Relaxed structures from a DFT study of these cases:
- tetrakis(dimethylamido)hafnium adsorbed on a full inhibitor layer of ethanol (bound by EtOH → C2H5O* + ½ H2; 4.2 per nm²) on bare Pt(111)
- the reaction Hf(NMe2)4 → C8H23HfN4* + H* (by C-H scission; Hf(NMe2)4 = tetrakis(dimethylamido)hafnium) at a full inhibitor layer of ethanol (bound by EtOH → C2H5O* + ½ H2; 4.2 per nm²) on bare Pt(111)
- tetrakis(dimethylamido)hafnium adsorbed on a full inhibitor layer of ethanol (bound by EtOH → C2H5O* + ½ H2; 4.2 per nm²), less one molecule per cell, on bare Pt(111)
- the reaction Hf(NMe2)4 → C8H23HfN4* + H* (by C-H scission; Hf(NMe2)4 = tetrakis(dimethylamido)hafnium) at a full inhibitor layer of ethanol (bound by EtOH → C2H5O* + ½ H2; 4.2 per nm²), less one molecule per cell, on bare Pt(111)

They can include metastable forms and reference structures, such as a clean host or a free molecule. Learned potentials proposed many of the starting structures, and made any amorphous part.

A slab (C22H59HfN4O7Pt100), relaxed in r2SCAN+rVV10 with the first 50 atoms held:
193
Lattice="13.878 0 0 -6.939 12.0187 0 0 0 30" pbc="T T F"
Pt 0 1.602 6
Pt 2.776 1.602 6
Pt 5.551 1.602 6
Pt 8.327 1.602 6
Pt 11.102 1.602 6
Pt -1.388 4.006 6
Pt 1.388 4.006 6
Pt 4.163 4.006 6
Pt 6.939 4.006 6
Pt 9.715 4.006 6
Pt -2.776 6.41 6
Pt 0 6.41 6
Pt 2.776 6.41 6
Pt 5.551 6.41 6
Pt 8.327 6.41 6
Pt -4.163 8.814 6
Pt -1.388 8.814 6
Pt 1.388 8.814 6
Pt 4.163 8.814 6
Pt 6.939 8.814 6
Pt -5.551 11.217 6
Pt -2.776 11.217 6
Pt 0 11.217 6
Pt 2.776 11.217 6
Pt 5.551 11.217 6
Pt 1.388 0.801 8.266
Pt 4.163 0.801 8.266
Pt 6.939 0.801 8.266
Pt 9.715 0.801 8.266
Pt 12.49 0.801 8.266
Pt 0 3.205 8.266
Pt 2.776 3.205 8.266
Pt 5.551 3.205 8.266
Pt 8.327 3.205 8.266
Pt 11.102 3.205 8.266
Pt -1.388 5.609 8.266
Pt 1.388 5.609 8.266
Pt 4.163 5.609 8.266
Pt 6.939 5.609 8.266
Pt 9.715 5.609 8.266
Pt -2.776 8.012 8.266
Pt 0 8.012 8.266
Pt 2.776 8.012 8.266
Pt 5.551 8.012 8.266
Pt 8.327 8.012 8.266
Pt -4.163 10.416 8.266
Pt -1.388 10.416 8.266
Pt 1.388 10.416 8.266
Pt 4.163 10.416 8.266
Pt 6.939 10.416 8.266
Pt -0.003 0.012 10.524
Pt 5.557 0.03 10.538
Pt 1.375 2.391 10.533
Pt 4.168 2.401 10.536
Pt 6.916 2.392 10.53
Pt 9.724 2.424 10.529
Pt -0.004 4.807 10.497
Pt 2.772 4.826 10.531
Pt 5.555 4.807 10.49
Pt 8.352 4.785 10.542
Pt 11.099 4.785 10.54
Pt -4.146 7.203 10.493
Pt -1.376 7.229 10.531
Pt 1.403 7.211 10.53
Pt 4.143 7.213 10.53
Pt 6.948 7.218 10.519
Pt -2.746 9.615 10.526
Pt -0.006 9.612 10.52
Pt 2.785 9.639 10.534
Pt 5.572 9.597 10.527
Pt 8.323 9.605 10.516
Pt -4.157 12.016 10.492
Pt 1.407 12.017 10.521
Pt 4.146 12.013 10.523
Pt -1.364 2.386 10.553
Pt 5.558 6.408 12.743
Pt -4.125 8.797 12.749
Pt 5.558 11.209 12.744
Pt 2.76 1.603 12.776
Pt 8.316 1.622 12.752
Pt 11.105 1.614 12.776
Pt -1.374 4.007 12.795
Pt 1.388 3.987 12.773
Pt 4.146 4.008 12.772
Pt 6.937 4.013 12.765
Pt -2.756 6.402 12.776
Pt 0.005 6.394 12.769
Pt 8.349 6.407 12.761
Pt 1.404 8.825 12.762
Pt 4.18 8.822 12.793
Pt -5.521 11.206 12.758
Pt -2.781 11.212 12.777
Pt -0.009 11.223 12.752
Pt -0.014 1.56 13.045
Pt 5.527 1.586 13.041
Pt 2.771 6.417 12.992
Pt -1.353 8.812 13.011
Pt 6.995 8.809 12.965
Pt 2.772 11.231 13.001
Pt 9.718 4.002 13.078
H 5.302 9.68 14.884
H 7.398 1.693 14.988
C 7.006 8.788 15.03
C 2.543 11.538 15.04
C 0.071 1.278 15.113
C 5.467 1.799 15.091
C 9.863 3.973 15.15
H 7.032 4.466 15.05
C 2.682 6.662 15.062
H 1.996 7.516 15.116
H 4.234 7.776 15.079
C -1.418 8.985 15.091
H -0.897 10.851 15.113
H 1.498 11.844 15.112
H 1.051 0.805 15.239
H 5.342 2.875 15.211
H 6.642 7.775 15.246
H -2.482 9.219 15.23
H 10.895 3.637 15.292
H 5.325 4.928 15.281
H -1.532 6.864 15.448
H 9.053 8.302 15.441
H 11.209 0.457 15.465
O 10.239 0.627 15.46
H 3.405 1.436 15.451
H 0.802 3.235 15.524
H 1.101 5.305 15.491
H -3.465 6.004 15.486
H 2.229 9.466 15.466
O 6.059 9.735 15.504
H -5.171 10.042 15.461
O -0.61 10.028 15.546
H 6.27 11.494 15.471
O 12.955 0.417 15.601
H 9.484 2.115 15.641
H -0.955 3.104 15.647
H 2.715 4.573 15.588
H 8.677 5.744 15.565
O 3.927 6.994 15.577
H 4.402 0.003 15.729
O 6.749 1.437 15.678
H 0.067 7.569 15.712
C 8.314 9.055 15.722
C 4.37 1.09 15.833
C -0.012 2.589 15.844
O 9.015 2.986 15.754
C 6.31 4.869 15.78
C 9.642 5.306 15.814
C 2.134 5.474 15.795
C -1.004 7.739 15.825
C 2.755 10.316 15.898
H 6.591 5.923 15.961
H 3.805 10.064 16.037
H 8.16 9.013 16.808
H 4.446 1.347 16.897
H 0.07 2.407 16.923
H 9.699 5.19 16.905
H 2.165 5.671 16.874
H -1.219 7.862 16.894
H 2.325 10.507 16.886
N 6.289 4.094 16.971
H 4.207 4.079 17.324
H 11.475 1.716 17.506
H -0.249 11.705 17.508
Hf 7.627 2.605 17.715
H 10.653 3.283 17.703
C 5.141 4.437 17.784
H 5.035 5.526 17.9
C 10.744 2.276 18.111
N 9.467 1.605 18.163
H 7.425 5.742 18.301
H -1.799 11.742 18.349
H 3.484 11.755 18.359
C -0.727 11.968 18.453
C 9.632 0.339 18.831
N 6.435 1.338 18.803
H 5.215 3.989 18.776
H 1.771 11.779 18.831
H 11.179 2.367 19.119
N 8.092 3.966 19.2
C 7.858 5.394 19.237
H -0.339 11.294 19.233
H 8.799 5.942 19.404
H 9.942 0.48 19.881
H 4.719 1.506 20.027
C 5.81 1.641 20.074
H 7.184 5.675 20.062
H 6.018 2.667 20.376
C 8.732 3.555 20.435
H 8.844 2.472 20.479
H 9.729 4.008 20.548
H 6.181 0.973 20.867
H 8.141 3.874 21.307

A slab (C22H59HfN4O7Pt100), relaxed in r2SCAN+rVV10 with the first 50 atoms held:
193
Lattice="13.878 0 0 -6.939 12.0187 0 0 0 30" pbc="T T F"
Pt 0 1.602 6
Pt 2.776 1.602 6
Pt 5.551 1.602 6
Pt 8.327 1.602 6
Pt 11.102 1.602 6
Pt -1.388 4.006 6
Pt 1.388 4.006 6
Pt 4.163 4.006 6
Pt 6.939 4.006 6
Pt 9.715 4.006 6
Pt -2.776 6.41 6
Pt 0 6.41 6
Pt 2.776 6.41 6
Pt 5.551 6.41 6
Pt 8.327 6.41 6
Pt -4.163 8.814 6
Pt -1.388 8.814 6
Pt 1.388 8.814 6
Pt 4.163 8.814 6
Pt 6.939 8.814 6
Pt -5.551 11.217 6
Pt -2.776 11.217 6
Pt 0 11.217 6
Pt 2.776 11.217 6
Pt 5.551 11.217 6
Pt 1.388 0.801 8.266
Pt 4.163 0.801 8.266
Pt 6.939 0.801 8.266
Pt 9.715 0.801 8.266
Pt 12.49 0.801 8.266
Pt 0 3.205 8.266
Pt 2.776 3.205 8.266
Pt 5.551 3.205 8.266
Pt 8.327 3.205 8.266
Pt 11.102 3.205 8.266
Pt -1.388 5.609 8.266
Pt 1.388 5.609 8.266
Pt 4.163 5.609 8.266
Pt 6.939 5.609 8.266
Pt 9.715 5.609 8.266
Pt -2.776 8.012 8.266
Pt 0 8.012 8.266
Pt 2.776 8.012 8.266
Pt 5.551 8.012 8.266
Pt 8.327 8.012 8.266
Pt -4.163 10.416 8.266
Pt -1.388 10.416 8.266
Pt 1.388 10.416 8.266
Pt 4.163 10.416 8.266
Pt 6.939 10.416 8.266
Pt 0.006 0.012 10.526
Pt 5.554 0.027 10.531
Pt 8.348 0 10.515
Pt 1.378 2.396 10.535
Pt 4.168 2.405 10.539
Pt 6.914 2.391 10.524
Pt 9.731 2.424 10.53
Pt 0.002 4.806 10.498
Pt 2.775 4.829 10.541
Pt 5.555 4.805 10.494
Pt 8.352 4.784 10.534
Pt 11.103 4.783 10.539
Pt -4.144 7.201 10.491
Pt -1.367 7.224 10.529
Pt 1.411 7.212 10.534
Pt 4.147 7.207 10.527
Pt 6.948 7.217 10.517
Pt -2.744 9.607 10.526
Pt -0.003 9.612 10.52
Pt 2.791 9.643 10.529
Pt 5.584 9.595 10.527
Pt 8.328 9.602 10.52
Pt -4.157 12.016 10.493
Pt 4.161 12.013 10.521
Pt -1.359 2.384 10.561
Pt 8.312 1.629 12.738
Pt 2.77 1.607 12.775
Pt 11.117 1.619 12.782
Pt -1.363 4.011 12.796
Pt 1.398 3.992 12.781
Pt 4.152 4.016 12.783
Pt 6.937 4.015 12.761
Pt -2.748 6.4 12.769
Pt 0.022 6.391 12.774
Pt 5.57 6.407 12.752
Pt 8.348 6.406 12.751
Pt -4.119 8.792 12.754
Pt 1.411 8.833 12.761
Pt 4.193 8.822 12.761
Pt -5.513 11.197 12.762
Pt -2.772 11.201 12.765
Pt -0.003 11.229 12.751
Pt 5.577 11.19 12.754
Pt 0 1.553 13.046
Pt 5.531 1.582 13.032
Pt 2.788 6.445 13.021
Pt -1.34 8.797 13.003
Pt 6.99 8.804 13.004
Pt 2.783 11.252 12.965
Pt 9.713 4.013 13.067
H 7.401 1.837 14.929
H -0.246 10.545 15.03
C 2.687 11.645 14.998
C 0.111 1.251 15.098
C 5.459 1.664 15.088
C 9.821 4.048 15.138
H 6.838 4.264 15.123
C 2.727 6.736 15.075
C 7.119 8.636 15.078
C -1.278 8.91 15.086
H 1.647 11.945 15.142
H 1.112 0.828 15.226
H 7.101 7.546 15.197
H 2.057 7.589 15.204
O 10.402 0.763 15.315
H 5.126 2.681 15.286
H 10.877 3.807 15.306
H -4.623 8.752 15.292
H -2.242 9.4 15.281
H 6.306 11.443 15.279
H 11.361 0.538 15.429
H 3.524 0.846 15.418
H 10.108 6.151 15.37
H 5.15 4.61 15.461
H 1.191 5.303 15.472
H -1.954 6.905 15.476
H -0.204 7.112 15.544
H 5.227 8.66 15.48
H 2.529 9.568 15.492
O -0.212 9.7 15.52
H -5.439 10.305 15.498
O 13.038 0.323 15.597
O 6.804 1.527 15.646
H 9.562 2.172 15.632
H 0.732 3.233 15.556
H 2.818 4.636 15.617
H 8.437 5.653 15.571
H 4.574 6.395 15.551
O 3.976 7.157 15.579
H -2.118 11.673 15.608
H -1.014 3.002 15.675
O 6.006 9.218 15.673
C 8.359 9.232 15.696
C 4.544 0.696 15.781
O 9.044 3.011 15.756
C 9.467 5.367 15.771
C 2.206 5.522 15.805
C -1.16 7.583 15.782
H 4.116 10.288 15.843
C 3.043 10.459 15.849
C -0.044 2.535 15.863
C 6.174 4.703 15.882
H 6.408 5.787 15.907
H 8.322 9.076 16.781
H 4.572 0.898 16.859
H 0.051 2.337 16.938
H 9.608 5.309 16.858
H 2.196 5.727 16.883
H -1.21 7.738 16.867
H 2.726 10.646 16.88
N 6.315 4.088 17.159
H 0.284 11.54 17.431
H 11.544 1.947 17.542
Hf 7.621 2.502 17.689
H 10.554 3.415 17.679
H 4.329 4.419 17.807
H -1.367 11.315 17.995
N 9.544 1.617 18.125
C 10.736 2.431 18.111
C 5.364 4.679 18.08
H 5.424 5.781 18.08
C -0.382 11.709 18.281
H 3.751 11.895 18.416
N 6.494 1.093 18.639
H 7.81 5.564 18.563
C 9.83 0.406 18.854
H 2.04 11.748 18.868
H 11.122 2.584 19.132
H 5.539 4.334 19.099
H -0.024 11.096 19.122
H 4.541 1.009 19.446
N 8.006 3.654 19.397
C 8.144 5.088 19.484
C 5.564 1.305 19.727
H 9.195 5.374 19.658
H 10.108 0.625 19.899
H 5.546 2.353 20.025
H 7.567 5.502 20.325
H 5.84 0.708 20.609
H 8.255 1.957 20.604
C 8.414 3.034 20.637
H 9.478 3.218 20.857
H 7.843 3.442 21.485

A slab (C14H35O7Pt100), relaxed in r2SCAN+rVV10 with the first 50 atoms held:
156
Lattice="13.878 0 0 -6.939 12.0187 0 0 0 25" pbc="T T F"
Pt 0 1.602 6
Pt 2.776 1.602 6
Pt 5.551 1.602 6
Pt 8.327 1.602 6
Pt 11.102 1.602 6
Pt -1.388 4.006 6
Pt 1.388 4.006 6
Pt 4.163 4.006 6
Pt 6.939 4.006 6
Pt 9.715 4.006 6
Pt -2.776 6.41 6
Pt 0 6.41 6
Pt 2.776 6.41 6
Pt 5.551 6.41 6
Pt 8.327 6.41 6
Pt -4.163 8.814 6
Pt -1.388 8.814 6
Pt 1.388 8.814 6
Pt 4.163 8.814 6
Pt 6.939 8.814 6
Pt -5.551 11.217 6
Pt -2.776 11.217 6
Pt 0 11.217 6
Pt 2.776 11.217 6
Pt 5.551 11.217 6
Pt 1.388 0.801 8.266
Pt 4.163 0.801 8.266
Pt 6.939 0.801 8.266
Pt 9.715 0.801 8.266
Pt 12.49 0.801 8.266
Pt 0 3.205 8.266
Pt 2.776 3.205 8.266
Pt 5.551 3.205 8.266
Pt 8.327 3.205 8.266
Pt 11.102 3.205 8.266
Pt -1.388 5.609 8.266
Pt 1.388 5.609 8.266
Pt 4.163 5.609 8.266
Pt 6.939 5.609 8.266
Pt 9.715 5.609 8.266
Pt -2.776 8.012 8.266
Pt 0 8.012 8.266
Pt 2.776 8.012 8.266
Pt 5.551 8.012 8.266
Pt 8.327 8.012 8.266
Pt -4.163 10.416 8.266
Pt -1.388 10.416 8.266
Pt 1.388 10.416 8.266
Pt 4.163 10.416 8.266
Pt 6.939 10.416 8.266
Pt -0.001 0.021 10.535
Pt 5.565 0.026 10.543
Pt -1.364 2.387 10.542
Pt 1.388 2.395 10.519
Pt 4.183 2.402 10.525
Pt 6.93 2.394 10.526
Pt 9.723 2.41 10.521
Pt -0.003 4.807 10.495
Pt 2.786 4.824 10.521
Pt 5.565 4.818 10.496
Pt 8.351 4.797 10.532
Pt 11.098 4.784 10.529
Pt -4.155 7.206 10.494
Pt -1.375 7.225 10.525
Pt 1.409 7.203 10.534
Pt 4.151 7.213 10.534
Pt 6.942 7.231 10.536
Pt -2.749 9.614 10.527
Pt -0.01 9.603 10.53
Pt 2.783 9.63 10.535
Pt 5.574 9.609 10.535
Pt 8.314 9.607 10.519
Pt -4.152 12.013 10.486
Pt 1.405 12.002 10.524
Pt 4.151 12.003 10.527
Pt -4.147 8.805 12.744
Pt 2.794 1.604 12.756
Pt 8.333 1.6 12.75
Pt 11.119 1.602 12.767
Pt -1.383 4.01 12.787
Pt 1.404 4.002 12.751
Pt 4.172 4.003 12.765
Pt 6.95 4.027 12.765
Pt -2.768 6.399 12.758
Pt 0.005 6.391 12.778
Pt 5.574 6.413 12.775
Pt 8.339 6.421 12.78
Pt 1.399 8.806 12.77
Pt 4.175 8.827 12.785
Pt -5.511 11.217 12.754
Pt -2.771 11.218 12.784
Pt 0.001 11.211 12.773
Pt 5.566 11.221 12.769
Pt 0.013 1.61 13.013
Pt 5.561 1.608 13.023
Pt 9.708 3.988 13.01
Pt 2.789 6.397 12.984
Pt -1.366 8.79 13.007
Pt 6.956 8.839 13.029
Pt 2.772 11.219 13.008
H 4.262 7.763 15.044
H -2.069 10.663 15.01
H 1.515 0.162 15.071
C 0.326 1.681 15.069
C 5.633 1.828 15.09
H 1.181 2.365 15.129
C 9.636 3.808 15.102
C 2.837 6.476 15.068
H -2.671 8.497 15.145
C -1.622 8.808 15.077
C 6.93 8.918 15.117
C 2.763 11.438 15.092
H 9.14 0.347 15.222
H 5.847 2.892 15.219
H 2.063 7.232 15.24
H 10.284 2.938 15.251
H 3.52 2.043 15.397
H 8.107 2.636 15.38
H -2.733 5.313 15.409
H 6.366 8.02 15.375
H 8.847 7.995 15.417
H -4.977 9.762 15.446
H 1.074 10.15 15.432
H -1.098 3.199 15.523
O 8.347 3.564 15.544
H 3.265 4.417 15.51
H 1.533 4.821 15.463
H -0.829 6.861 15.487
O 4.082 6.921 15.503
H 4.57 10.849 15.534
H 6.733 10.832 15.541
O 4.044 11.673 15.542
H 6.605 0.198 15.555
O 0.712 0.416 15.566
O 6.75 1.155 15.617
H 9.475 5.884 15.602
H 2.646 9.349 15.622
O 6.19 10.014 15.571
O -1.472 10.116 15.561
H 4.096 0.401 15.687
H 12.164 1.541 15.742
C 8.309 8.889 15.735
C 4.35 1.457 15.799
C 10.154 5.047 15.779
C 2.522 5.179 15.758
C -0.724 7.885 15.849
H 0.321 8.18 15.759
C 2.096 10.279 15.787
C -0.846 2.189 15.856
H 2.537 5.34 16.842
H 8.207 8.878 16.827
H 4.46 1.675 16.867
H -0.573 2.223 16.918
H 10.205 4.866 16.859
H -1.001 7.922 16.909
H 2.077 10.481 16.866

A slab (C22H59HfN4O7Pt100), relaxed in r2SCAN+rVV10 with the first 50 atoms held:
193
Lattice="13.878 0 0 -6.939 12.0187 0 0 0 30" pbc="T T F"
Pt 0 1.602 6
Pt 2.776 1.602 6
Pt 5.551 1.602 6
Pt 8.327 1.602 6
Pt 11.102 1.602 6
Pt -1.388 4.006 6
Pt 1.388 4.006 6
Pt 4.163 4.006 6
Pt 6.939 4.006 6
Pt 9.715 4.006 6
Pt -2.776 6.41 6
Pt 0 6.41 6
Pt 2.776 6.41 6
Pt 5.551 6.41 6
Pt 8.327 6.41 6
Pt -4.163 8.814 6
Pt -1.388 8.814 6
Pt 1.388 8.814 6
Pt 4.163 8.814 6
Pt 6.939 8.814 6
Pt -5.551 11.217 6
Pt -2.776 11.217 6
Pt 0 11.217 6
Pt 2.776 11.217 6
Pt 5.551 11.217 6
Pt 1.388 0.801 8.266
Pt 4.163 0.801 8.266
Pt 6.939 0.801 8.266
Pt 9.715 0.801 8.266
Pt 12.49 0.801 8.266
Pt 0 3.205 8.266
Pt 2.776 3.205 8.266
Pt 5.551 3.205 8.266
Pt 8.327 3.205 8.266
Pt 11.102 3.205 8.266
Pt -1.388 5.609 8.266
Pt 1.388 5.609 8.266
Pt 4.163 5.609 8.266
Pt 6.939 5.609 8.266
Pt 9.715 5.609 8.266
Pt -2.776 8.012 8.266
Pt 0 8.012 8.266
Pt 2.776 8.012 8.266
Pt 5.551 8.012 8.266
Pt 8.327 8.012 8.266
Pt -4.163 10.416 8.266
Pt -1.388 10.416 8.266
Pt 1.388 10.416 8.266
Pt 4.163 10.416 8.266
Pt 6.939 10.416 8.266
Pt 0 0.008 10.524
Pt 5.558 0.037 10.545
Pt 8.345 0 10.52
Pt 1.377 2.389 10.531
Pt 4.169 2.406 10.54
Pt 6.917 2.396 10.534
Pt 9.726 2.422 10.529
Pt 0 4.808 10.494
Pt 2.777 4.826 10.534
Pt 5.558 4.806 10.507
Pt 8.351 4.779 10.549
Pt 11.099 4.784 10.537
Pt -4.146 7.201 10.492
Pt -1.373 7.231 10.528
Pt 1.408 7.213 10.532
Pt 4.148 7.211 10.536
Pt 6.948 7.212 10.523
Pt -2.743 9.616 10.525
Pt -0.004 9.615 10.521
Pt 2.786 9.638 10.535
Pt 5.575 9.593 10.53
Pt 8.324 9.601 10.516
Pt -4.153 12.015 10.491
Pt 4.148 12.008 10.521
Pt -1.359 2.383 10.551
Pt 5.563 11.204 12.743
Pt 2.758 1.593 12.773
Pt 8.319 1.62 12.751
Pt 11.112 1.609 12.769
Pt -1.368 4.004 12.789
Pt 1.379 3.985 12.771
Pt 4.107 3.993 12.804
Pt 6.97 3.998 12.811
Pt -2.744 6.405 12.773
Pt 0.004 6.393 12.772
Pt 5.565 6.446 12.777
Pt 8.372 6.409 12.758
Pt -4.114 8.799 12.75
Pt 1.406 8.832 12.769
Pt 4.178 8.828 12.799
Pt -5.512 11.2 12.759
Pt -2.776 11.208 12.782
Pt -0.002 11.22 12.757
Pt -0.01 1.55 13.048
Pt 2.754 6.431 13.003
Pt -1.346 8.808 13.013
Pt 7.009 8.811 12.975
Pt 2.773 11.233 13
Pt 5.534 1.573 13.057
Pt 9.733 4.001 13.084
H 5.521 4.812 13.608
H 5.309 9.641 14.885
H 7.379 1.896 14.983
C 7.029 8.778 15.04
H -0.923 10.84 15.045
C 2.554 11.587 15.031
C 0.086 1.244 15.11
C 5.437 1.861 15.092
C 9.949 3.959 15.142
C 2.673 6.666 15.068
H 1.976 7.509 15.141
H 4.217 7.801 15.074
C -1.418 8.973 15.092
H 1.518 11.926 15.105
H 1.061 0.76 15.228
H 5.201 2.923 15.164
H -2.49 9.169 15.229
H 10.976 3.599 15.26
H 7.165 4.749 15.315
H 6.702 7.754 15.263
H 11.25 0.474 15.45
O 10.282 0.668 15.422
H 3.415 1.349 15.455
H 0.847 3.183 15.547
H 1.146 5.243 15.481
H -3.315 5.968 15.464
H -1.443 6.849 15.458
H -4.788 8.351 15.453
H 2.16 9.547 15.535
O 6.054 9.695 15.522
H -5.179 10.08 15.463
O -0.651 10.05 15.545
H 6.27 11.461 15.466
O 12.966 0.386 15.601
H 9.555 2.096 15.627
H 2.788 4.59 15.639
H 8.831 5.77 15.628
O 3.917 7.03 15.593
O 6.755 1.668 15.708
H -0.911 3.079 15.67
H 0.117 7.627 15.738
C 8.331 9.086 15.731
H 4.512 0.003 15.783
O 9.101 2.978 15.781
C 9.79 5.29 15.829
C 2.159 5.468 15.812
H 5.65 5.752 15.769
C -0.961 7.749 15.837
C 4.399 1.086 15.854
C 0.023 2.546 15.859
C 2.744 10.384 15.919
C 6.352 4.95 16.011
H 3.786 10.085 16.022
H 8.178 9.046 16.817
H 4.444 1.371 16.912
H 0.101 2.348 16.936
H 9.901 5.162 16.914
H 2.14 5.688 16.887
H -1.195 7.867 16.903
H 2.366 10.632 16.917
N 6.217 4.219 17.04
H -0.345 11.759 17.49
H 11.491 1.418 17.616
H 10.775 3.041 17.642
H 4.54 5.381 17.611
Hf 7.775 2.564 17.701
H 4.426 3.623 17.92
C 5.089 4.491 17.923
H 7.662 5.889 18.064
N 9.463 1.492 18.241
C 10.79 2.075 18.15
C 6.158 0.043 18.444
H -1.865 11.889 18.382
H 3.372 11.619 18.645
N 6.467 1.426 18.763
H 5.461 4.613 18.94
C 9.549 0.29 19.04
N 8.218 4.086 19.025
C 8.054 5.525 19.012
H 1.66 11.779 19.073
H 11.21 2.243 19.154
H 9.018 6.027 19.182
H -0.4 11.383 19.221
H 7.382 5.868 19.815
H 4.807 1.701 20.045
H 9.847 0.516 20.079
C 5.905 1.779 20.053
H 6.171 2.8 20.328
C 8.833 3.719 20.296
H 8.94 2.64 20.39
H 9.826 4.178 20.408
H 6.269 1.108 20.846
H 8.221 4.073 21.14

A slab (C22H59HfN4O7Pt100), relaxed in r2SCAN+rVV10 with the first 50 atoms held:
193
Lattice="13.878 0 0 -6.939 12.0187 0 0 0 30" pbc="T T F"
Pt 0 1.602 6
Pt 2.776 1.602 6
Pt 5.551 1.602 6
Pt 8.327 1.602 6
Pt 11.102 1.602 6
Pt -1.388 4.006 6
Pt 1.388 4.006 6
Pt 4.163 4.006 6
Pt 6.939 4.006 6
Pt 9.715 4.006 6
Pt -2.776 6.41 6
Pt 0 6.41 6
Pt 2.776 6.41 6
Pt 5.551 6.41 6
Pt 8.327 6.41 6
Pt -4.163 8.814 6
Pt -1.388 8.814 6
Pt 1.388 8.814 6
Pt 4.163 8.814 6
Pt 6.939 8.814 6
Pt -5.551 11.217 6
Pt -2.776 11.217 6
Pt 0 11.217 6
Pt 2.776 11.217 6
Pt 5.551 11.217 6
Pt 1.388 0.801 8.266
Pt 4.163 0.801 8.266
Pt 6.939 0.801 8.266
Pt 9.715 0.801 8.266
Pt 12.49 0.801 8.266
Pt 0 3.205 8.266
Pt 2.776 3.205 8.266
Pt 5.551 3.205 8.266
Pt 8.327 3.205 8.266
Pt 11.102 3.205 8.266
Pt -1.388 5.609 8.266
Pt 1.388 5.609 8.266
Pt 4.163 5.609 8.266
Pt 6.939 5.609 8.266
Pt 9.715 5.609 8.266
Pt -2.776 8.012 8.266
Pt 0 8.012 8.266
Pt 2.776 8.012 8.266
Pt 5.551 8.012 8.266
Pt 8.327 8.012 8.266
Pt -4.163 10.416 8.266
Pt -1.388 10.416 8.266
Pt 1.388 10.416 8.266
Pt 4.163 10.416 8.266
Pt 6.939 10.416 8.266
Pt 0.012 0.023 10.522
Pt 2.782 0.019 10.487
Pt 5.564 0.04 10.527
Pt 1.371 2.413 10.536
Pt 4.169 2.421 10.545
Pt 6.914 2.402 10.521
Pt 9.743 2.421 10.534
Pt 0.004 4.815 10.501
Pt 5.546 4.811 10.502
Pt 8.351 4.787 10.538
Pt 11.104 4.798 10.541
Pt -4.142 7.205 10.496
Pt -1.366 7.241 10.54
Pt 1.414 7.217 10.534
Pt 4.148 7.211 10.54
Pt 6.953 7.211 10.521
Pt -5.543 9.606 10.516
Pt -2.743 9.619 10.517
Pt 0.004 9.614 10.517
Pt 2.804 9.638 10.537
Pt 5.59 9.586 10.523
Pt 1.416 12.016 10.51
Pt 4.172 12.01 10.508
Pt -1.376 2.383 10.598
Pt 2.778 4.832 10.553
Pt 8.312 1.651 12.72
Pt -2.769 11.227 12.744
Pt 0.024 11.245 12.743
Pt 5.613 11.179 12.726
Pt 2.773 1.582 12.777
Pt 11.136 1.605 12.827
Pt -1.365 4.05 12.797
Pt 1.356 4.042 12.804
Pt 6.941 4.037 12.774
Pt 4.204 4.057 12.831
Pt -2.737 6.435 12.788
Pt 0.013 6.44 12.78
Pt 5.58 6.422 12.761
Pt 8.37 6.412 12.775
Pt -4.101 8.807 12.756
Pt 4.218 8.825 12.81
Pt 1.425 8.852 12.774
Pt -5.502 11.2 12.76
Pt 2.813 11.229 12.932
Pt 5.575 1.588 13.041
Pt 9.731 4.031 13.026
Pt 2.777 6.474 13.031
Pt 7.035 8.794 12.981
Pt -1.342 8.873 13.024
Pt 0.001 1.557 13.056
H 2.788 3.245 13.64
H 8.348 2.554 14.855
H 5.378 9.6 14.939
C 2.851 11.857 14.891
H 8.8 0.282 15.02
O 10.696 0.932 14.98
C 7.101 8.741 15.045
C 0.152 1.332 15.115
C 5.428 1.667 15.088
C 9.817 3.863 15.074
C 2.621 6.787 15.08
H 1.958 7.664 15.104
H 4.225 7.831 15.078
C -1.309 9.271 15.057
H 0.521 9.933 15.083
H 10.684 3.221 15.228
H 7.175 4.917 15.238
H 11.608 0.621 15.262
H 1.176 0.971 15.25
H 3.336 1.264 15.254
H 5.331 2.73 15.28
H 6.772 7.717 15.265
H -2.276 9.728 15.275
H -4.7 8.321 15.412
O -0.338 10.267 15.397
H 6.469 11.47 15.429
H 0.642 3.368 15.535
H 1.013 5.45 15.497
O 6.146 9.664 15.544
H -5.111 10.045 15.466
H -2.601 11.856 15.529
O 13.14 0.371 15.645
H -1.083 3.025 15.647
O 8.663 3.124 15.598
H -2.978 5.606 15.576
H 9.151 5.851 15.633
O 3.864 7.113 15.635
H -0.149 7.539 15.641
H 6.738 0.319 15.683
C 4.271 0.915 15.699
H 2.615 4.731 15.728
H 5.559 5.774 15.654
H -1.896 7.307 15.668
C 8.414 9.04 15.718
H 2.664 9.849 15.669
O 6.658 1.288 15.778
C -0.086 2.625 15.85
C 9.952 5.141 15.849
C 2.026 5.642 15.849
C 6.29 4.991 15.864
C -1.1 8.021 15.876
C 3.109 10.806 15.946
H 4.171 10.64 16.12
H 4.247 1.104 16.778
N 6.124 4.158 16.815
H 8.28 8.977 16.806
H 0.007 2.451 16.929
H 9.953 4.924 16.925
H 1.99 5.902 16.915
H -1.113 8.279 16.942
H 2.667 11.145 16.887
H 10.702 2.578 17.206
H 4.357 5.198 17.347
H 11.3 0.96 17.585
Hf 7.682 2.512 17.588
H 4.319 3.42 17.574
C 4.934 4.321 17.643
H -0.777 11.759 17.747
H 7.577 5.848 17.825
C 10.649 1.772 17.938
N 9.283 1.325 18.143
H 4.73 0.179 18.693
C 5.83 0.212 18.673
H 5.246 4.417 18.684
N 6.333 1.565 18.811
N 8.239 4.088 18.8
C 8.016 5.521 18.763
H 11.084 2.142 18.88
H 8.964 6.065 18.889
H 3.026 11.481 18.887
C 9.284 0.285 19.153
H 1.35 11.889 19.299
H -0.768 11.597 19.506
H 7.359 5.849 19.584
C 8.95 3.792 20.039
H 9.64 0.665 20.125
C 5.915 2.091 20.099
H 9.935 4.281 20.062
H 4.817 2.129 20.178
H 9.093 2.722 20.173
H 6.303 3.097 20.257
H 6.272 1.456 20.925
H 8.389 4.167 20.909
